Relaxed structures from a DFT study of Ga on Al's site at the I2 stacking fault on (0001) in AlN (P63mc)

They can include metastable forms and reference structures, such as a clean host or a free molecule. Learned potentials proposed many of the starting structures, and made any amorphous part.

A guest at one site (Al119GaN120), relaxed in r2SCAN:
240
Lattice="9.3213 -5.3817 0 0 10.7633 0 -1.5536 -0.8969 24.9637" pbc="T T T"
N 4.66 -2.691 1.867
N 7.767 -2.691 1.867
N 0 0 1.867
N 3.107 -0.004 1.876
N 6.213 0 1.867
N 1.55 2.693 1.876
N 4.664 2.693 1.876
N 7.768 2.691 1.867
N -0.001 5.382 1.867
N 3.107 5.381 1.867
N 6.214 5.382 1.867
N 1.553 8.072 1.867
Al 6.214 -3.588 2.462
Al 1.552 -0.898 2.466
Al 4.661 -0.898 2.466
Al 7.767 -0.897 2.462
Al -0.002 1.794 2.466
Al 3.107 1.794 2.463
Al 6.216 1.794 2.466
Al 1.552 4.487 2.466
Al 4.661 4.487 2.466
Al 7.767 4.485 2.462
Al 0 7.176 2.462
Al 3.107 7.176 2.462
N 6.214 -3.588 4.358
N 1.552 -0.897 4.361
N 4.661 -0.897 4.361
N 7.768 -0.897 4.359
N -0.001 1.793 4.361
N 3.107 1.794 4.359
N 6.215 1.794 4.361
N 1.553 4.486 4.361
N 4.66 4.486 4.361
N 7.767 4.485 4.358
N 0 7.176 4.358
N 3.107 7.176 4.359
Al 4.66 -2.691 4.955
Al 7.767 -2.691 4.955
Al -0.001 0 4.955
Al 3.107 0 4.954
Al 6.214 0 4.955
Al 1.553 2.691 4.954
Al 4.66 2.691 4.954
Al 7.768 2.691 4.955
Al -0.001 5.382 4.955
Al 3.107 5.383 4.955
Al 6.214 5.382 4.955
Al 1.553 8.072 4.955
N 3.107 0 6.85
N 1.553 2.691 6.85
N 4.66 2.691 6.85
N 4.66 -2.691 6.85
N 7.767 -2.69 6.85
N -0.001 0 6.85
N 6.214 0 6.85
N 7.768 2.691 6.85
N -0.001 5.382 6.85
N 3.107 5.382 6.85
N 6.214 5.382 6.85
N 1.553 8.072 6.85
Al 6.214 -3.588 7.445
Al 1.553 -0.897 7.445
Al 4.66 -0.897 7.445
Al 7.767 -0.897 7.445
Al -0.001 1.794 7.445
Al 3.107 1.794 7.444
Al 6.214 1.794 7.445
Al 1.553 4.485 7.445
Al 4.66 4.485 7.445
Al 7.767 4.485 7.445
Al 0 7.176 7.445
Al 3.107 7.176 7.445
N 6.214 -3.588 9.341
N 1.553 -0.897 9.341
N 4.66 -0.897 9.341
N 7.767 -0.897 9.341
N 0 1.794 9.341
N 3.107 1.794 9.34
N 6.214 1.794 9.34
N 1.553 4.485 9.341
N 4.66 4.485 9.341
N 7.767 4.485 9.341
N 0 7.176 9.341
N 3.107 7.176 9.341
Al 4.66 -2.691 9.936
Al 7.767 -2.691 9.936
Al 0 0 9.936
Al 3.107 0 9.936
Al 6.214 0 9.936
Al 1.553 2.691 9.936
Al 4.66 2.691 9.936
Al 7.767 2.691 9.936
Al 0 5.382 9.936
Al 3.107 5.382 9.936
Al 6.214 5.382 9.936
Al 1.553 8.073 9.936
N 4.66 -2.691 11.844
N 7.767 -2.691 11.844
N 0 0 11.844
N 3.107 0 11.844
N 6.214 0 11.844
N 1.553 2.691 11.844
N 4.66 2.691 11.844
N 7.767 2.691 11.844
N -0.001 5.382 11.844
N 3.107 5.382 11.844
N 6.214 5.382 11.844
N 1.553 8.073 11.844
Al 7.767 -4.484 12.451
Al 3.106 -1.794 12.451
Al 6.214 -1.794 12.451
Al 1.553 0.897 12.452
Al 4.66 0.897 12.451
Al 7.767 0.897 12.451
Al -0.001 3.588 12.451
Al 3.107 3.588 12.451
Al 6.214 3.588 12.451
Al 1.553 6.279 12.451
Al 4.66 6.279 12.451
Al 0 8.97 12.451
N 7.767 -4.484 14.359
N 3.106 -1.794 14.359
N 6.214 -1.794 14.358
N 1.553 0.897 14.359
N 4.66 0.897 14.359
N 7.767 0.897 14.358
N -0.001 3.588 14.359
N 3.107 3.588 14.359
N 6.214 3.588 14.358
N 1.553 6.279 14.358
N 4.66 6.279 14.358
N 0 8.97 14.359
Al 6.213 -3.587 14.965
Al 1.553 -0.897 14.966
Al 4.66 -0.897 14.964
Al 7.767 -0.897 14.965
Al -0.001 1.794 14.966
Al 3.107 1.794 14.966
Al 6.214 1.794 14.965
Al 1.553 4.485 14.964
Al 4.66 4.485 14.965
Al 7.767 4.485 14.964
Al -0.001 7.175 14.965
Al 3.106 7.175 14.965
N 6.213 -3.587 16.86
N 1.553 -0.897 16.861
N 4.661 -0.897 16.859
N 7.766 -0.896 16.86
N -0.001 1.794 16.861
N 3.107 1.794 16.861
N 6.214 1.795 16.86
N 1.553 4.486 16.859
N 4.661 4.485 16.86
N 7.766 4.485 16.859
N 0 7.175 16.86
N 3.106 7.175 16.86
Al 7.766 -4.485 17.453
Al 3.108 -1.795 17.453
Al 6.214 -1.794 17.456
Al 1.553 0.897 17.456
Al 4.662 0.897 17.453
Al 7.767 0.897 17.455
Al -0.001 3.59 17.453
Al 3.107 3.59 17.453
Al 6.214 3.588 17.456
Al 1.553 6.279 17.456
Al 4.66 6.279 17.455
Al -0.002 8.969 17.453
N 7.764 -4.486 19.348
N 3.109 -1.795 19.348
N 4.663 0.896 19.348
N -0.001 3.591 19.348
N 3.107 3.591 19.348
N -0.003 8.968 19.348
N 6.214 -1.794 19.352
N 1.553 0.897 19.354
N 7.767 0.897 19.351
N 6.213 3.588 19.352
N 1.553 6.279 19.352
N 4.66 6.279 19.351
Al 6.213 -3.588 19.947
Al 1.553 -0.901 19.938
Al 4.66 -0.897 19.947
Al 7.767 -0.896 19.947
Al -0.005 1.796 19.938
Al 3.111 1.796 19.938
Al 6.214 1.794 19.947
Al 1.553 4.485 19.947
Al 4.66 4.486 19.947
Al 7.767 4.485 19.947
Al -0.001 7.175 19.947
Al 3.107 7.175 19.947
N 6.209 -3.586 21.844
N 1.553 -0.942 21.828
N 4.659 -0.896 21.845
N 7.764 -0.893 21.844
N -0.039 1.817 21.828
N 3.145 1.817 21.828
N 6.219 1.795 21.844
N 1.553 4.484 21.845
N 4.664 4.489 21.844
N 7.768 4.486 21.845
N -0.002 7.171 21.844
N 3.108 7.171 21.844
Al 7.758 -4.485 22.442
Al 3.111 -1.802 22.442
Al 6.213 -1.793 22.44
Ga 1.553 0.897 22.449
Al 4.669 0.897 22.442
Al 7.767 0.897 22.441
Al -0.005 3.596 22.442
Al 3.111 3.596 22.442
Al 6.214 3.588 22.44
Al 1.553 6.278 22.44
Al 4.66 6.279 22.441
Al -0.005 8.962 22.442
N 7.767 -4.484 24.339
N 3.106 -1.794 24.339
N 6.213 -1.793 24.338
N 4.66 0.898 24.339
N 7.767 0.897 24.338
N -0.001 3.588 24.339
N 3.107 3.588 24.339
N 6.214 3.588 24.338
N 1.553 6.278 24.338
N 4.66 6.279 24.338
N 0 8.969 24.339
N 1.553 0.897 24.396
Al 6.213 -3.587 24.934
Al 1.553 -0.905 24.946
Al 4.659 -0.896 24.934
Al 7.766 -0.896 24.934
Al -0.008 1.798 24.946
Al 3.114 1.798 24.946
Al 6.215 1.795 24.934
Al 1.553 4.484 24.934
Al 4.661 4.485 24.934
Al 7.768 4.485 24.934
Al -0.001 7.175 24.934
Al 3.107 7.175 24.934

A guest at one site (Al119GaN120), relaxed in r2SCAN:
240
Lattice="9.3213 -5.3817 0 0 10.7633 0 -1.5536 -0.8969 24.9637" pbc="T T T"
N 4.662 -2.691 1.865
N 7.768 -2.69 1.866
N 0 0 1.924
N 3.107 0 1.866
N 6.214 0 1.866
N 1.553 2.691 1.866
N 4.66 2.691 1.865
N 7.767 2.691 1.866
N 0 5.383 1.865
N 3.107 5.382 1.866
N 6.214 5.381 1.866
N 1.554 8.073 1.866
Al 6.215 -3.588 2.462
Al 1.561 -0.901 2.474
Al 4.662 -0.897 2.462
Al 7.768 -0.896 2.462
Al 0 1.802 2.474
Al 3.106 1.794 2.462
Al 6.213 1.793 2.462
Al 1.554 4.486 2.462
Al 4.66 4.484 2.462
Al 7.761 4.481 2.474
Al 0 7.177 2.462
Al 3.108 7.175 2.462
N 6.215 -3.588 4.359
N 1.557 -0.899 4.367
N 4.661 -0.897 4.358
N 7.768 -0.896 4.358
N 0 1.798 4.367
N 3.107 1.794 4.359
N 6.214 1.794 4.358
N 1.554 4.485 4.358
N 4.66 4.485 4.358
N 7.764 4.483 4.367
N 0 7.176 4.359
N 3.108 7.175 4.358
Al 4.661 -2.691 4.954
Al 7.767 -2.689 4.957
Al 0 0 4.954
Al 3.109 0.001 4.957
Al 6.214 0 4.954
Al 1.555 2.693 4.957
Al 4.661 2.691 4.954
Al 7.767 2.689 4.957
Al 0 5.382 4.954
Al 3.107 5.382 4.954
Al 6.212 5.382 4.957
Al 1.554 8.071 4.957
N 4.661 -2.691 6.85
N 6.214 0 6.85
N 4.661 2.691 6.85
N 0 5.382 6.85
N 3.107 5.382 6.85
N 7.767 -2.69 6.852
N 0 0 6.85
N 3.108 0.001 6.852
N 1.555 2.692 6.852
N 7.768 2.69 6.852
N 6.213 5.382 6.852
N 1.554 8.072 6.852
Al 6.214 -3.587 7.446
Al 1.554 -0.897 7.445
Al 4.661 -0.897 7.446
Al 7.768 -0.896 7.446
Al 0 1.794 7.445
Al 3.108 1.794 7.446
Al 6.214 1.794 7.446
Al 1.554 4.485 7.446
Al 4.66 4.485 7.446
Al 7.768 4.485 7.445
Al 0 7.175 7.446
Al 3.108 7.175 7.446
N 6.214 -3.588 9.342
N 1.554 -0.897 9.341
N 4.661 -0.897 9.341
N 7.768 -0.896 9.341
N 0 1.794 9.341
N 3.107 1.794 9.342
N 6.214 1.794 9.341
N 1.554 4.485 9.341
N 4.661 4.485 9.341
N 7.768 4.485 9.341
N 0 7.176 9.342
N 3.108 7.176 9.341
Al 4.661 -2.691 9.937
Al 7.768 -2.691 9.936
Al 0 0 9.936
Al 3.107 0 9.936
Al 6.214 0 9.937
Al 1.554 2.691 9.936
Al 4.661 2.691 9.937
Al 7.768 2.691 9.936
Al 0 5.382 9.937
Al 3.107 5.382 9.937
Al 6.214 5.382 9.936
Al 1.554 8.073 9.936
N 4.661 -2.691 11.845
N 7.768 -2.691 11.845
N 0 0 11.844
N 3.107 0 11.845
N 6.214 0 11.845
N 1.554 2.691 11.845
N 4.661 2.691 11.845
N 7.768 2.691 11.845
N 0 5.382 11.845
N 3.107 5.382 11.845
N 6.214 5.382 11.845
N 1.554 8.073 11.845
Al 7.768 -4.485 12.452
Al 3.107 -1.794 12.452
Al 6.214 -1.794 12.452
Al 1.554 0.897 12.452
Al 4.661 0.897 12.452
Al 7.768 0.897 12.452
Al 0 3.588 12.452
Al 3.107 3.588 12.452
Al 6.214 3.588 12.452
Al 1.554 6.279 12.452
Al 4.661 6.279 12.452
Al 0 8.97 12.452
N 7.768 -4.485 14.36
N 3.107 -1.794 14.359
N 6.214 -1.794 14.359
N 1.554 0.897 14.359
N 4.661 0.897 14.359
N 7.768 0.897 14.36
N 0 3.588 14.359
N 3.107 3.588 14.359
N 6.214 3.588 14.36
N 1.554 6.279 14.359
N 4.661 6.279 14.36
N 0 8.97 14.36
Al 6.214 -3.588 14.966
Al 1.554 -0.897 14.966
Al 4.661 -0.897 14.966
Al 7.768 -0.897 14.965
Al 0 1.794 14.966
Al 3.107 1.794 14.965
Al 6.214 1.794 14.966
Al 1.554 4.485 14.966
Al 4.661 4.485 14.966
Al 7.768 4.485 14.966
Al 0 7.176 14.966
Al 3.107 7.176 14.965
N 6.214 -3.588 16.861
N 1.554 -0.897 16.861
N 4.661 -0.897 16.861
N 7.768 -0.897 16.86
N 0 1.794 16.861
N 3.107 1.794 16.86
N 6.214 1.794 16.861
N 1.554 4.485 16.861
N 4.661 4.485 16.861
N 7.768 4.485 16.861
N 0 7.176 16.861
N 3.107 7.176 16.86
Al 7.768 -4.485 17.456
Al 3.108 -1.794 17.455
Al 6.214 -1.793 17.455
Al 1.554 0.897 17.455
Al 4.66 0.897 17.455
Al 7.768 0.897 17.455
Al 0 3.588 17.455
Al 3.107 3.588 17.455
Al 6.214 3.588 17.456
Al 1.554 6.279 17.455
Al 4.66 6.279 17.455
Al 0 8.97 17.456
N 7.768 -4.484 19.352
N 3.108 -1.794 19.351
N 6.214 -1.793 19.351
N 1.554 0.897 19.35
N 4.66 0.897 19.351
N 7.768 0.896 19.35
N 0 3.589 19.351
N 3.107 3.587 19.351
N 6.214 3.588 19.352
N 1.554 6.278 19.351
N 4.66 6.279 19.35
N 0 8.969 19.352
Al 6.213 -3.587 19.945
Al 1.555 -0.896 19.945
Al 4.661 -0.897 19.947
Al 7.768 -0.897 19.947
Al 0.001 1.795 19.945
Al 3.107 1.794 19.947
Al 6.214 1.792 19.945
Al 1.554 4.485 19.947
Al 4.659 4.485 19.945
Al 7.768 4.485 19.947
Al 0 7.174 19.945
Al 3.107 7.176 19.947
N 6.212 -3.586 21.839
N 1.557 -0.896 21.839
N 4.661 -0.897 21.842
N 7.768 -0.897 21.844
N 0.003 1.796 21.839
N 3.107 1.794 21.844
N 6.214 1.791 21.839
N 1.554 4.485 21.842
N 4.658 4.486 21.839
N 7.768 4.485 21.845
N 0 7.172 21.839
N 3.107 7.176 21.844
Al 7.768 -4.48 22.43
Al 3.108 -1.794 22.439
Al 6.214 -1.793 22.439
Al 1.553 0.897 22.438
Al 4.661 0.896 22.439
Al 7.768 0.897 22.438
Al 0.001 3.588 22.439
Al 3.106 3.588 22.439
Al 6.21 3.585 22.43
Al 1.554 6.278 22.439
Al 4.661 6.279 22.438
Al 0.004 8.967 22.43
N 7.768 -4.44 24.32
N 3.112 -1.795 24.336
N 6.213 -1.789 24.336
N 1.553 0.896 24.336
N 4.657 0.893 24.336
N 7.768 0.898 24.337
N 0.001 3.593 24.336
N 3.102 3.587 24.336
N 6.175 3.565 24.32
N 1.557 6.275 24.336
N 4.662 6.278 24.337
N 0.039 8.947 24.32
Al 6.21 -3.58 24.933
Al 1.563 -0.897 24.933
Al 4.661 -0.897 24.932
Al 7.768 -0.896 24.931
Al 0.005 1.802 24.933
Al 3.107 1.794 24.931
Al 6.21 1.786 24.933
Al 1.554 4.485 24.932
Al 4.652 4.485 24.933
Ga 7.768 4.485 24.94
Al 0.005 7.168 24.933
Al 3.108 7.175 24.931
